Relaxed structures: amorphous SiO2/HfO2 with an oxide layer of 75% Ca and 25% U

Each slab has the added oxide between SiO2 below and HfO2 above. Learned potentials melted, quenched and relaxed it. DFT then relaxed only its middle, for up to 12 steps.

A slab (Ca6Hf24O108Si24U2), relaxed in r2SCAN:
164
Lattice="10.5 0 0 0 10.5 0 0 0 29" pbc="T T F"
O 8.038 7.598 5.178
O 9.515 9.741 5.201
O 1.297 8.131 5.264
O 1.598 0.231 5.428
O 1.614 5.299 5.381
O 8.597 4.931 5.564
O 2.584 2.646 5.678
O 6.602 9.758 5.657
Si 8.099 9.102 5.808
Si 0.568 9.525 5.761
O 4.185 0.449 6.139
Si 8.619 6.443 6.142
Si 1.216 6.733 6.104
O 0.085 3.268 6.176
Si 1.607 3.85 6.186
Si 2.69 1.112 6.261
O 10.165 6.702 6.544
Si 9.147 3.828 6.639
O 7.977 2.748 6.805
Si 5.559 10.349 6.797
O 2.138 6.81 7.439
O 8.351 9.051 7.42
O 0.426 9.484 7.387
O 6.371 1.012 7.544
O 7.773 6.522 7.515
O 2.039 4.202 7.704
O 2.243 1.185 7.83
O 9.152 0.88 8.005
Si 7.746 1.691 8.001
O 5.19 9.317 8.029
O 9.245 4.48 8.148
Si 9.56 9.828 8.175
Si 2.451 5.575 8.452
Si 8.066 5.465 8.695
O 4.051 5.562 8.697
O 6.657 4.666 8.774
Ca 0.204 2.947 9.32
Si 1.893 0.73 9.418
O 4.733 3.174 9.412
Si 5.202 4.697 9.424
O 0.35 0.805 9.618
O 7.752 2.163 9.56
O 9.623 9.093 9.609
Si 5.388 9.742 9.626
O 1.585 5.591 9.831
O 4.598 0.65 9.909
O 8.496 6.227 10.008
O 2.471 2.111 10.137
O 6.884 10.263 10.054
O 2.409 9.989 10.331
Si 4.064 2.096 10.375
O 4.966 8.416 10.448
Si 7.561 1.063 10.788
O 5.461 5.276 10.875
O 10.42 3.916 11.115
Si 9.591 9.486 11.175
Si 0.82 5.197 11.291
O 8.878 0.427 11.474
Si 8.774 6.73 11.532
O 10.331 6.399 11.816
O 8.627 8.317 11.785
O 6.871 1.971 11.924
O 4.338 2.501 11.903
Si 2.109 9.751 11.949
O 0.48 9.411 12.033
Si 4.672 8.328 12.086
Si 6.026 5.622 12.33
O 3.048 8.448 12.258
O 2.013 4.996 12.402
O 7.586 6.033 12.396
O 5.53 9.46 12.725
Si 5.685 2.662 12.79
O 5 6.816 12.768
O 2.281 0.369 13.092
O 5.887 4.237 13.173
O 5.524 1.802 14.12
O 1.502 7.001 14.122
U 2.693 5.466 14.301
Ca 6.46 10.217 14.46
Ca 0.416 10.337 14.548
O 3.25 3.537 14.618
U 3.541 1.524 15.081
O 8.696 10.424 15.131
O 9.021 7.646 15.322
O 4.1 10.224 15.255
O 3.852 6.309 15.516
O 1.691 1.328 15.746
Hf 0.261 7.045 15.794
O 1.195 5.229 16.064
O 1.181 8.693 16.212
O 6.472 8.931 16.355
Hf 8.42 9.154 16.537
Ca 3.664 8.432 16.553
O 4.783 2.014 16.706
O 10.31 6.926 17.843
O 9.955 9.975 17.885
Ca 0.987 1.451 18.013
O 7.227 3.191 18.088
O 2.089 3.458 18.11
Ca 6.242 5.293 18.053
O 4.927 7.139 18.052
O 7.687 7.231 18.083
O 2.307 10.118 18.141
Hf 1.138 5.204 18.237
O 2.308 6.952 18.156
O 4.922 10.23 18.203
O 7.482 10.417 18.168
Hf 6.054 1.498 18.255
Hf 0.948 8.634 18.491
Hf 6.146 8.646 18.587
O 9.864 4.8 19.14
O 9.754 1.736 19.424
O 4.531 4.943 19.477
O 4.637 1.844 19.587
Hf 8.834 6.819 19.622
Hf 8.486 3.304 19.671
Hf 3.295 3.354 19.735
Hf 3.659 6.833 19.693
Hf 3.516 10.364 19.714
Hf 8.841 10.412 19.688
O 9.967 8.542 19.932
O 2.051 5.185 20.12
O 7.497 5.193 20.111
O 4.692 8.594 20.087
O 7.309 1.547 20.16
O 2.174 1.551 20.154
O 2.162 8.611 20.174
O 7.444 8.645 20.182
O 3.293 3.363 21.804
O 8.545 3.363 21.808
O 3.295 6.863 21.801
O 8.547 6.862 21.807
O 3.295 10.363 21.802
O 8.546 10.363 21.806
O 0.765 3.364 21.999
O 6.015 3.361 21.998
O 0.766 6.863 21.998
O 6.019 6.862 21.998
O 0.767 10.363 21.995
O 6.017 10.363 21.999
Hf 1.881 1.614 22.285
Hf 7.133 1.613 22.291
Hf 1.881 5.114 22.285
Hf 7.132 5.111 22.289
Hf 1.882 8.613 22.283
Hf 7.133 8.612 22.288
Hf 4.544 3.36 23.389
Hf 9.795 3.362 23.392
Hf 4.546 6.861 23.385
Hf 9.796 6.863 23.391
Hf 4.545 10.361 23.388
Hf 9.798 10.361 23.389
O 0.443 1.611 23.812
O 3.25 1.615 23.76
O 5.692 1.612 23.815
O 8.502 1.615 23.766
O 0.443 5.113 23.813
O 3.249 5.117 23.759
O 5.69 5.111 23.811
O 8.5 5.114 23.765
O 0.444 8.613 23.811
O 3.251 8.616 23.758
O 5.692 8.611 23.811
O 8.501 8.615 23.764

A slab (Ca6Hf24O108Si24U2), relaxed in r2SCAN:
164
Lattice="10.5 0 0 0 10.5 0 0 0 29" pbc="T T F"
O 3.55 8.438 5.206
O 6.117 7.909 5.267
O 8.722 7.001 5.438
O 0.806 8.001 5.4
O 2.307 5.9 5.647
Si 2.321 7.546 5.828
O 5.354 0.035 5.865
O 6.654 5.325 5.908
Si 4.986 8.916 5.892
Si 7.18 6.887 5.998
O 6.625 2.439 6.269
Si 10.06 7.42 6.304
O 7.717 10.283 6.734
Si 6.469 0.862 6.79
O 0.992 3.598 6.841
Si 6.401 3.985 6.851
Si 1.484 5.181 6.895
O 0.138 6.085 7.065
O 4.889 4.062 7.42
O 2.421 7.739 7.443
O 9.618 8.591 7.356
O 7.299 7.582 7.484
O 4.834 8.659 7.499
Si 8.091 9.01 7.721
O 7.447 4.266 8.05
O 2.571 5.163 8.121
Si 1.266 2.675 8.175
O 0.709 1.144 8.288
Si 3.432 8.661 8.293
O 2.777 10.134 8.285
O 6.251 1.048 8.414
O 2.889 2.609 8.367
Si 3.678 4.028 8.487
Si 1.55 0.113 9.242
O 8.045 9.462 9.25
O 0.716 3.405 9.523
Si 7.953 4.371 9.576
O 9.069 5.565 9.683
O 3.539 8.071 9.82
Si 5.696 0.838 9.902
O 4.194 4.618 9.88
O 0.609 9.453 9.9
O 5.707 6.935 10.031
O 5.101 9.845 9.958
O 4.62 1.927 10.381
O 8.558 3.115 10.422
O 2.146 0.865 10.528
O 6.68 4.616 10.514
Si 5.349 5.467 10.603
Si 5.177 8.367 10.657
Si 7.745 9.835 10.779
O 7 0.787 10.89
Si 1.058 3.628 11.093
Si 9.819 5.897 11.086
O 0.872 5.289 11.245
O 10.043 7.469 11.206
Si 3.268 1.698 11.342
O 6.78 8.737 11.448
Si 10.49 9.05 11.371
O 2.535 3.173 11.522
O 9.116 9.895 11.647
Ca 2.367 7.363 11.811
Si 8.873 3.389 12.027
O 10.457 2.938 12.081
O 4.883 5.54 12.145
O 4.497 8.114 12.127
O 8.974 5.067 12.228
O 1.038 9.072 12.561
O 3.766 1.044 12.668
O 7.877 2.751 13.115
Si 4.928 6.852 13.141
Ca 5.526 1.848 13.631
O 6.389 7.019 13.756
O 3.551 6.771 13.928
O 9.088 8.005 14.139
U 7.522 9.057 14.13
O 5.89 10.014 14.141
O 8.838 0.204 14.63
Ca 0.43 9.693 14.888
O 9.675 3.659 15.1
O 4.09 1.967 15.282
Ca 8.114 6.043 15.253
U 8.36 2.424 15.394
Ca 2.234 6.026 15.413
O 6.822 1.392 15.748
Ca 3.938 10.095 15.709
O 1.762 1.038 15.909
O 2.075 3.859 15.923
O 7.15 4.135 15.899
O 1.596 8.075 15.852
O 7.13 8.12 15.9
Si 2.74 2.381 16.006
O 0.309 6.042 17.534
O 5.436 9.747 17.502
O 8.322 2.329 17.587
O 2.795 6.133 17.648
O 5.547 6.185 17.612
O 8.07 6.194 17.608
O 0.231 9.697 17.6
O 3.003 2.375 17.672
O 2.803 9.668 17.706
O 0.441 2.612 17.829
O 7.967 9.701 17.817
O 5.721 2.683 17.857
Hf 6.666 4.504 17.937
Hf 1.457 7.925 17.851
Hf 6.746 7.948 17.929
Hf 6.712 0.877 18.035
Hf 1.443 4.395 18.027
Hf 1.43 0.805 18.089
Hf 9.383 6.14 19.162
Hf 4.126 6.206 19.179
Hf 4.119 9.646 19.236
Hf 9.363 9.618 19.226
Hf 9.441 2.611 19.27
Hf 4.242 2.654 19.284
O 10.476 7.865 19.326
O 5.257 7.948 19.381
O 5.266 0.849 19.505
O 10.481 0.833 19.549
O 7.959 4.335 19.546
O 10.487 4.425 19.488
O 5.216 4.482 19.462
O 2.711 4.316 19.609
O 7.96 7.845 19.639
O 2.715 7.891 19.622
O 2.714 0.869 19.703
O 7.947 0.953 19.698
O 3.846 2.637 21.337
O 9.095 2.634 21.335
O 3.847 6.125 21.336
O 9.095 6.131 21.335
O 3.849 9.626 21.331
O 9.101 9.628 21.335
O 1.316 2.629 21.526
O 6.567 2.631 21.529
O 1.317 6.128 21.526
O 6.568 6.129 21.532
O 1.321 9.629 21.534
O 6.572 9.627 21.524
Hf 2.433 0.881 21.816
Hf 7.685 0.881 21.812
Hf 2.436 4.38 21.818
Hf 7.685 4.38 21.818
Hf 2.436 7.878 21.814
Hf 7.688 7.878 21.817
Hf 5.098 2.629 22.922
Hf 10.347 2.629 22.92
Hf 5.098 6.127 22.923
Hf 10.35 6.128 22.921
Hf 5.101 9.627 22.915
Hf 10.348 9.628 22.923
O 0.992 0.881 23.345
O 3.802 0.881 23.287
O 6.243 0.876 23.337
O 9.049 0.883 23.288
O 0.996 4.377 23.344
O 3.803 4.386 23.296
O 6.247 4.376 23.347
O 9.053 4.386 23.293
O 0.998 7.877 23.343
O 3.805 7.88 23.286
O 6.248 7.881 23.344
O 9.056 7.881 23.293

A slab (Ca6Hf24O108Si24U2), relaxed in r2SCAN:
164
Lattice="10.5 0 0 0 10.5 0 0 0 29" pbc="T T F"
O 10.174 3.996 5.19
O 0.719 6.55 5.258
O 10.313 9.225 5.351
O 7.575 3.194 5.492
O 9.475 1.37 5.582
O 2.319 4.42 5.569
O 6.128 1.006 5.668
O 4.923 3.544 5.843
Si 0.816 5 5.822
Si 9.132 2.937 5.899
Si 0.765 8.012 5.962
O 2.261 8.677 6.022
O 4.152 6.164 6.111
Si 10.264 0.127 6.235
Si 6.217 2.586 6.169
O 5.412 8.695 6.245
Si 3.755 4.588 6.341
O 3.888 0.28 6.421
O 1.303 0.606 6.451
Si 5.433 10.312 6.562
Si 2.505 10.096 6.824
Si 4.936 7.294 6.987
O 0.504 5.069 7.421
O 6.242 6.45 7.434
O 9.269 3.171 7.503
O 0.287 7.834 7.506
O 9.679 10.195 7.698
O 6.409 2.52 7.795
O 3.454 4.271 7.905
O 8.171 8.088 7.856
O 6.099 10.469 8.045
Si 9.75 4.507 8.288
O 4.032 7.667 8.292
Si 9.619 8.668 8.256
O 8.523 5.543 8.414
Si 7.463 6.754 8.427
O 2.544 9.824 8.416
Si 6.594 1.3 8.856
O 3.647 1.857 9.285
Si 3.523 3.482 9.306
Si 3.318 8.736 9.32
O 8.139 1.318 9.433
O 9.802 8.494 9.824
O 2.061 3.666 9.938
O 10.118 4.238 9.852
O 6.86 7.084 9.851
O 4.716 4.177 10.174
O 4.16 9.789 10.211
O 5.837 1.299 10.277
O 2.34 7.868 10.308
Si 4.266 0.906 10.494
O 0.014 1.818 10.6
Si 0.683 3.307 10.655
Si 8.965 1.313 10.822
Si 9.377 8.749 11.347
Si 6.642 7.326 11.426
O 9.008 10.31 11.478
Si 5.118 4.558 11.709
Si 1.803 7.683 11.82
O 5.98 5.909 11.902
O 8.273 7.66 11.891
O 5.766 8.508 11.88
O 3.771 1.142 11.988
O 8.396 2.23 12.043
O 0.257 8.289 12.121
O 1.079 3.602 12.231
O 1.524 6.124 12.209
O 6.061 3.429 12.363
O 3.673 4.598 12.454
Si 2.113 4.761 12.887
O 2.656 8.447 12.921
Si 7.539 3.307 13.016
Ca 4.559 9.718 13.131
O 0.989 0.319 13.35
O 8.434 4.588 13.267
Ca 9.463 6.481 13.589
Ca 2.565 1.949 13.824
Ca 9.523 1.397 14.127
O 6.716 9.709 14.159
O 9.423 9.534 14.272
O 7.407 2.451 14.41
O 2.061 4.472 14.442
U 1.05 9.263 14.44
O 0.826 7.444 14.803
O 3.053 10.261 15.059
O 8.167 7.266 15.221
O 4.237 2.279 15.289
O 0.784 1.7 15.591
O 5.873 4.621 15.693
U 7.694 9.478 15.698
Hf 6.252 2.611 16.09
O 8.778 0.669 16.195
Ca 3.551 4.412 16.179
O 5.955 0.504 16.355
Hf 7.032 6.095 16.389
O 6.006 7.832 16.474
Hf 3.948 0.675 16.597
O 0.372 9.346 16.609
Hf 0.243 0.884 17.212
O 7.458 3.196 17.539
O 4.494 2.557 17.711
O 3.614 6.237 17.686
O 8.754 6.27 17.681
O 8.364 9.115 17.71
O 3.994 9.422 17.831
O 2.241 0.964 17.968
Ca 10.267 4.507 17.959
Hf 10.217 8.07 18.144
Hf 4.96 7.648 18.206
O 9.911 2.349 18.254
O 6.221 5.89 18.283
O 1.95 4.031 18.399
O 0.841 6.499 18.594
O 0.807 9.402 19.106
O 6.698 0.953 19.175
Hf 3.237 2.647 19.188
Hf 8.141 2.409 19.277
Hf 2.588 5.83 19.313
Hf 2.706 9.727 19.408
Hf 7.75 6.26 19.487
Hf 7.596 9.797 19.536
O 6.424 8.077 19.557
O 8.749 4.421 19.843
O 3.533 7.794 19.847
O 9.059 7.848 19.891
O 9.083 0.661 19.968
O 3.745 0.831 20.011
O 3.919 4.375 19.984
O 2.574 2.595 21.573
O 7.825 2.598 21.578
O 2.566 6.081 21.576
O 7.816 6.082 21.578
O 2.573 9.585 21.575
O 7.825 9.585 21.576
O 5.099 2.591 21.77
O 10.348 2.587 21.768
O 5.092 6.09 21.777
O 10.342 6.084 21.772
O 5.095 9.586 21.771
O 10.349 9.582 21.764
Hf 3.984 0.84 22.059
Hf 9.235 0.834 22.058
Hf 3.978 4.338 22.063
Hf 9.225 4.334 22.063
Hf 3.978 7.837 22.063
Hf 9.23 7.833 22.06
Hf 1.316 2.587 23.155
Hf 6.567 2.59 23.16
Hf 1.311 6.082 23.159
Hf 6.562 6.087 23.163
Hf 1.315 9.582 23.155
Hf 6.565 9.587 23.157
O 2.607 0.838 23.524
O 7.858 0.839 23.524
O 2.602 4.336 23.534
O 7.852 4.338 23.539
O 2.603 7.835 23.53
O 7.855 7.835 23.529
O 0.168 0.832 23.583
O 5.418 0.838 23.586
O 0.161 4.334 23.589
O 5.411 4.338 23.592
O 0.164 7.835 23.588
O 5.414 7.842 23.593

A slab (Ca6Hf24O108Si24U2), relaxed in r2SCAN:
164
Lattice="10.5 0 0 0 10.5 0 0 0 29" pbc="T T F"
O 3.506 0.895 5.101
O 6.03 0.002 5.229
O 8.492 1.073 5.33
O 0.724 1.404 5.252
O 3.828 8.836 5.54
Si 4.524 10.298 5.765
Si 2.151 1.126 5.984
Si 9.848 1.529 6.109
O 1.508 7.546 6.102
Si 7.138 0.727 6.174
O 4.62 3.964 6.214
O 7.426 4.479 6.158
O 1.972 4.996 6.311
O 9.909 5.659 6.392
O 9.697 3.078 6.516
Si 2.565 8.672 6.585
O 6.497 2.115 6.745
O 1.912 10.171 6.706
Si 6.124 3.7 6.817
Si 0.924 6.165 6.776
O 2.488 2.455 6.88
Si 3.104 3.962 6.881
Si 8.919 4.444 6.864
O 4.598 0.019 7.403
O 9.974 0.565 7.422
O 7.571 10.186 7.358
O 3.237 8.404 8.059
Si 8.942 10.105 8.24
O 3.309 4.565 8.346
O 0.801 6.593 8.345
O 6.092 4.233 8.36
O 8.658 4.427 8.482
O 9.435 8.549 8.475
Si 4.135 9.627 8.688
O 6.94 6.576 8.835
O 5.415 8.705 9.208
Si 10.328 7.472 9.344
Si 8.056 5.569 9.478
O 8.535 0.192 9.702
O 6.629 2.089 9.805
Si 6.154 3.61 9.838
O 4.409 6.341 9.83
Si 5.762 7.233 9.764
Si 3.644 4.918 9.879
O 3.85 0.099 9.957
O 9.233 6.502 10.024
O 4.7 3.808 10.508
O 0.659 8.197 10.543
Si 7.462 0.98 10.645
O 7.292 4.562 10.579
O 2.284 4.835 10.729
O 6.515 7.175 11.224
O 6.298 10.396 11.154
O 1.103 2.359 11.324
Si 4.655 10.302 11.372
Si 1.169 4.026 11.615
O 10.219 4.618 11.61
O 4.226 8.836 11.827
O 8.166 1.506 11.957
Si 0.687 8.645 12.118
O 1.19 10.233 12.278
O 4.338 0.851 12.586
Ca 8.463 3.787 12.567
O 4.538 6.088 12.678
Si 6.105 6.558 12.692
O 9.775 8.576 12.891
Ca 7.755 9.549 12.871
O 1.807 3.791 13.116
O 1.753 7.792 13.053
U 1.014 1.574 13.243
O 7.042 5.479 13.44
Hf 3.743 7.904 13.508
O 6.116 7.922 13.642
O 10.036 2.548 13.781
Ca 3.597 4.381 14.145
Si 4.04 0.636 14.222
O 3.484 9.64 14.438
O 2.874 1.761 14.479
O 7.954 0.275 14.765
O 0.14 0.303 15.005
Ca 0.29 8.414 15.002
O 5.318 0.887 15.161
O 4.105 6.572 15.161
Ca 6.767 6.714 15.525
Si 9.23 0.691 15.744
O 2.43 4.872 16.076
O 8.912 7.575 16.178
Si 2.999 6.34 16.329
O 1.939 7.599 16.342
Hf 6.617 10.343 16.325
O 9.108 2.152 16.422
O 5.762 8.575 16.396
O 8.751 10.152 16.941
Ca 2.011 3.122 17.66
O 3.685 6.649 17.827
O 6.436 1.092 17.877
O 7.065 6.616 17.909
O 4.029 4.117 18.148
O 0.004 4.284 18.071
O 0.156 6.879 18.15
U 8.916 7.992 18.117
O 0.273 9.328 18.176
Hf 9.165 2.852 18.33
O 7.182 3.753 18.296
O 3.68 9.19 18.274
Hf 5.376 7.989 18.396
Hf 1.91 8.139 18.395
O 7.092 9.151 18.374
O 3.573 1.574 18.463
O 0.455 1.725 18.622
Hf 5.335 2.698 18.681
Hf 7.152 5.332 19.622
Hf 3.785 0.114 19.728
Hf 0.016 0.177 19.689
Hf 7.105 0.182 19.742
O 8.709 1.366 19.688
Hf 0.213 5.43 19.678
Hf 3.657 5.364 19.669
O 5.388 6.546 19.822
O 8.827 6.634 19.763
O 2.019 6.737 19.82
O 1.925 4.19 20.111
O 5.394 9.296 20.142
O 8.917 9.347 20.112
O 1.903 9.689 20.11
O 5.477 1.362 20.209
O 5.432 4.072 20.23
O 8.977 4.138 20.163
O 0.172 0.04 21.827
O 3.667 0.038 21.831
O 7.171 0.039 21.833
O 0.174 5.288 21.823
O 3.659 5.289 21.824
O 7.163 5.288 21.82
O 0.173 2.762 22.026
O 3.67 2.762 22.024
O 7.175 2.763 22.021
O 0.167 8.014 22.019
O 3.666 8.013 22.025
O 7.168 8.012 22.016
Hf 1.921 3.879 22.312
Hf 5.42 3.878 22.305
Hf 8.924 3.877 22.308
Hf 1.917 9.13 22.312
Hf 5.418 9.13 22.315
Hf 8.919 9.13 22.311
Hf 0.173 1.291 23.415
Hf 3.672 1.293 23.415
Hf 7.173 1.295 23.415
Hf 0.167 6.544 23.409
Hf 3.664 6.54 23.409
Hf 7.166 6.543 23.404
O 1.919 -0.001 23.787
O 5.421 0 23.788
O 8.926 -0.001 23.785
O 1.923 2.442 23.842
O 5.424 2.442 23.835
O 8.922 2.443 23.842
O 5.414 5.249 23.774
O 1.917 5.25 23.786
O 8.917 5.252 23.775
O 1.913 7.692 23.839
O 5.418 7.69 23.837
O 8.914 7.692 23.836

A slab (Ca6Hf24O108Si24U2), relaxed in r2SCAN:
164
Lattice="10.5 0 0 0 10.5 0 0 0 29" pbc="T T F"
O 4.682 3.587 5.197
O 3.889 1.062 5.281
O 7.399 4.626 5.309
O 5.248 6.187 5.275
O 4.439 8.883 5.371
O 2.062 2.992 5.634
O 0.279 1.008 5.714
Si 5.783 4.693 5.692
Si 3.622 2.554 5.92
O 9.86 3.636 5.885
O 9.553 6.292 6.043
O 8.658 9.953 5.97
Si 5.192 7.603 6.069
Si 4.602 10.347 6.079
O 6.201 0.14 6.246
Si 0.587 2.57 6.206
Si 8.778 4.847 6.21
O 6.732 8.081 6.346
O 0.325 8.695 6.481
Si 10.162 10.208 6.511
Si 7.301 9.563 6.749
Si 10.303 7.266 7.135
O 5.727 4.439 7.285
O 4.367 7.405 7.44
O 3.867 2.398 7.54
O 4.069 10.345 7.624
O 0.714 2.523 7.822
O 8.222 4.952 7.756
O 1.017 6.368 7.751
O 10.142 0.188 8.065
Si 6.739 4.906 8.443
O 9.318 7.638 8.379
O 7.586 9.566 8.351
Si 4.22 1.172 8.566
Si 10.347 1.604 8.833
O 8.938 2.377 8.786
O 5.79 1.19 8.918
Si 4.479 6.776 8.913
O 5.989 6.162 9.085
O 3.16 5.826 9.162
Si 1.558 6.031 9.232
Si 6.851 0.101 9.485
O 6.86 3.753 9.605
O 3.161 0.942 9.771
O 0.748 4.77 9.91
Si 9.838 7.596 9.928
O 0.965 7.34 10.023
Si 8.047 2.763 10.068
O 0.629 1.57 10.237
O 4.446 7.8 10.162
O 7.699 1.173 10.502
O 9.143 6.263 10.599
O 6.144 9.688 10.576
O 9.596 8.971 10.749
Si 2.004 1.005 10.935
Si 10.017 4.916 10.986
O 9.021 3.621 11.069
Si 5.302 8.458 11.396
O 1.396 10.168 11.669
O 2.739 1.932 12.048
O 6.55 7.745 12.123
Si 0.008 9.368 12.094
O 5.478 2.665 12.304
O 0.102 5.229 12.45
O 4.361 9.147 12.478
Ca 7.339 10.208 12.494
Si 3.928 2.913 12.628
O 3.414 4.446 12.636
O 0.538 7.961 12.695
O 9.477 9.983 13.13
Si 0.487 6.501 13.423
Ca 7.559 6.421 13.6
O 0.43 1.921 13.704
O 2.075 6.432 13.746
O 7.512 1.306 13.95
Ca 2.928 8.595 14.021
Hf 6.404 2.817 14.243
O 3.938 2.675 14.279
O 7.686 4.3 14.498
O 5.219 5.203 14.559
O 9.923 6.417 14.61
U 3.352 5.027 14.745
O 1.873 10.366 14.909
U 1.711 1.815 15.005
O 1.605 4.156 15.044
Ca 9.023 0.303 15.217
Ca 9.721 4.268 15.452
O 7 7.223 15.553
O 3.395 6.924 15.805
O 6.311 2.506 16.199
O 6.94 9.881 16.243
O 10.313 2.056 16.27
O 2.865 2.198 16.528
Ca 6.595 5.252 16.597
Si 6.908 8.323 16.714
O 4.445 5.175 17.543
O 8.929 5.26 17.502
O 5.562 7.996 17.632
O 8.361 8.053 17.634
Hf 6.686 1.186 17.654
O 1.427 5.606 17.743
O 1.333 8.107 17.659
O 4.888 0.11 17.817
O 8.666 0.214 17.752
Hf 3.153 6.858 17.789
O 1.469 0.532 18.036
Hf 10.17 6.951 18.047
Hf 10.093 1.529 18.221
Hf 3.459 1.444 18.311
O 8.147 2.596 18.39
O 5.278 2.487 18.644
O 3.322 8.32 19.207
O 2.934 3.132 19.309
O 10.462 3.191 19.276
Hf 4.796 4.28 19.305
Hf 8.583 4.301 19.26
Hf 1.49 9.455 19.298
Hf 1.486 4.477 19.409
Hf 5.181 9.227 19.356
Hf 8.409 9.371 19.403
O 6.699 5.021 19.512
O 10.184 8.297 19.536
O 6.762 0.3 19.672
O 3.207 5.684 19.801
O 10.189 5.704 19.781
O 3.21 0.247 19.902
O 10.193 0.297 19.877
O 6.831 8.269 19.879
O 1.467 4.427 21.478
O 4.966 4.427 21.477
O 8.461 4.429 21.48
O 1.477 9.677 21.474
O 4.978 9.677 21.479
O 8.472 9.679 21.475
O 1.469 1.706 21.668
O 4.971 1.705 21.675
O 8.47 1.709 21.671
O 1.471 6.956 21.672
O 4.973 6.956 21.674
O 8.472 6.957 21.673
Hf 3.22 0.592 21.958
Hf 6.721 0.592 21.961
Hf 10.22 0.594 21.953
Hf 3.221 5.843 21.959
Hf 6.72 5.842 21.962
Hf 10.22 5.843 21.96
Hf 1.467 3.178 23.061
Hf 4.967 3.18 23.063
Hf 8.467 3.179 23.064
Hf 1.474 8.431 23.06
Hf 4.975 8.43 23.064
Hf 8.474 8.43 23.061
O 3.216 4.477 23.435
O 6.71 4.474 23.438
O 10.213 4.474 23.434
O 3.225 9.728 23.435
O 6.726 9.726 23.437
O 10.223 9.726 23.427
O 3.215 2.035 23.483
O 6.719 2.032 23.489
O 10.219 2.031 23.485
O 3.222 7.286 23.483
O 6.724 7.282 23.489
O 10.224 7.284 23.488

A slab (Ca6Hf24O108Si24U2), relaxed in r2SCAN:
164
Lattice="10.5 0 0 0 10.5 0 0 0 29" pbc="T T F"
O 6.951 3.549 5.247
O 6.337 0.711 5.316
O 4.456 2.57 5.617
O 8.089 6.135 5.572
O 9.718 8.455 5.629
Si 6.037 2.273 5.758
O 7.079 8.586 5.799
O 1.895 8.942 5.781
O 0.237 0.528 5.924
Si 7.242 4.876 6.219
Si 8.378 7.651 6.165
Si 0.393 9.435 6.223
Si 6.135 9.835 6.238
O 2.039 2.406 6.254
O 3.613 6.975 6.308
O 4.548 9.423 6.288
O 5.799 5.492 6.613
Si 3.227 8.515 6.636
O 9.952 2.892 6.745
Si 0.662 1.818 6.83
Si 3.451 2.865 6.873
O 3.433 4.455 7.155
Si 4.321 5.8 7.179
O 6.229 2.314 7.356
O 8.01 4.345 7.564
O 6.647 10.227 7.735
O 8.595 7.397 7.752
O 0.296 9.447 7.836
Si 8.977 3.139 8.027
O 2.76 8.645 8.21
O 3.767 2.085 8.29
Si 6.831 1.205 8.356
O 0.946 1.65 8.441
O 8.358 1.677 8.459
O 4.397 6.359 8.675
Si 1.286 8.733 8.897
O 0.512 7.299 9.074
Si 9.332 7.347 9.189
O 9.714 3.472 9.448
O 5.902 1.427 9.689
Si 1.511 0.98 9.803
O 4.6 3.944 9.781
Si 4.377 2.28 9.851
O 8.976 5.947 9.883
Si 4.112 5.465 10.045
O 1.337 9.821 10.095
O 3.036 1.207 10.279
O 8.787 8.453 10.305
O 2.516 5.387 10.421
O 0.421 1.528 10.82
Si 9.94 2.933 10.991
O 4.784 6.255 11.264
O 4.677 2.235 11.548
Si 9.32 5.78 11.453
O 6.335 8.286 11.614
O 0.887 3.641 11.683
Si 1.59 5.1 11.706
O 8.827 1.941 11.774
O 0.373 6.2 11.782
Si 7.952 8.264 11.792
O 9.111 4.26 11.87
Ca 4.205 10.476 11.964
Ca 10.16 10.393 12.132
O 6.533 4.405 12.214
O 8.311 6.721 12.283
U 6.591 2.561 12.38
Si 5.208 7.339 12.396
O 4.037 8.369 12.793
O 8.487 9.314 12.815
O 2.469 5.228 13.081
O 2.118 10.449 13.053
O 6.27 0.888 13.177
O 5.787 6.606 13.726
Ca 9.916 3.25 13.895
O 2.327 2.395 14.068
O 7.727 3.177 14.146
O 5.059 3.25 14.108
Si 1.619 0.938 14.203
O 10.476 1.026 14.245
Hf 7.029 5.167 14.356
Ca 2.631 8.674 14.503
Si 2.101 5.275 14.659
O 0.283 8.558 14.835
Si 3.697 2.891 14.863
O 0.562 4.865 14.965
O 8.678 5.976 15.027
O 2.126 6.724 15.331
O 3.111 4.296 15.534
Ca 6.41 1.998 15.605
O 1.833 0.228 15.657
Hf 10.349 6.815 15.747
O 4.061 1.684 15.876
Hf 10.061 10.064 15.972
O 6.657 4.447 16.167
O 8.465 0.751 16.536
O 9.034 8.337 16.699
O 0.643 6.345 17.591
O 3.815 9.991 17.601
U 2.673 1.005 17.716
O 1.096 2.403 17.718
O 0.644 10.021 17.666
Ca 2.254 4.621 17.801
O 6.224 6.43 17.936
O 6.277 2.567 17.956
O 3.542 2.788 18.021
Hf 7.319 4.531 18.029
O 6.705 9.752 18.107
Hf 7.68 7.89 18.206
Hf 7.724 1.132 18.396
O 8.791 3.094 18.475
O 8.661 5.959 18.532
Hf 10.493 2.579 19.436
O 3.925 4.754 19.41
Hf 10.43 6.435 19.427
O 4.012 8.052 19.429
O 9.219 8.251 19.447
O 9.293 0.793 19.544
Hf 4.942 2.837 19.508
Hf 5.106 9.721 19.455
O 3.966 0.959 19.586
Hf 5.026 6.407 19.574
Hf 0.134 9.681 19.558
O 0.788 4.496 19.783
O 1.302 0.969 19.929
O 6.438 4.445 19.9
O 6.45 1.032 20.028
O 1.192 7.983 19.991
O 6.527 8 20.014
O 0.033 2.754 21.617
O 5.282 2.754 21.624
O 0.033 6.255 21.618
O 5.282 6.253 21.624
O 0.034 9.753 21.619
O 5.284 9.753 21.623
O 2.56 2.749 21.819
O 7.809 2.749 21.819
O 2.561 6.249 21.817
O 7.809 6.25 21.818
O 2.562 9.749 21.815
O 7.811 9.748 21.819
Hf 1.449 0.999 22.103
Hf 6.698 0.998 22.108
Hf 1.448 4.499 22.102
Hf 6.697 4.499 22.108
Hf 1.448 7.999 22.101
Hf 6.697 7.999 22.108
Hf 4.033 2.748 23.208
Hf 9.286 2.748 23.203
Hf 4.032 6.248 23.208
Hf 9.285 6.249 23.204
Hf 4.033 9.747 23.206
Hf 9.286 9.747 23.205
O 0.08 1.002 23.575
O 2.888 0.998 23.63
O 5.329 1.001 23.58
O 8.14 0.998 23.631
O 0.08 4.5 23.574
O 2.888 4.5 23.63
O 5.329 4.501 23.582
O 8.14 4.499 23.63
O 0.081 8.002 23.576
O 2.887 7.998 23.629
O 5.329 8.002 23.581
O 8.14 7.998 23.632
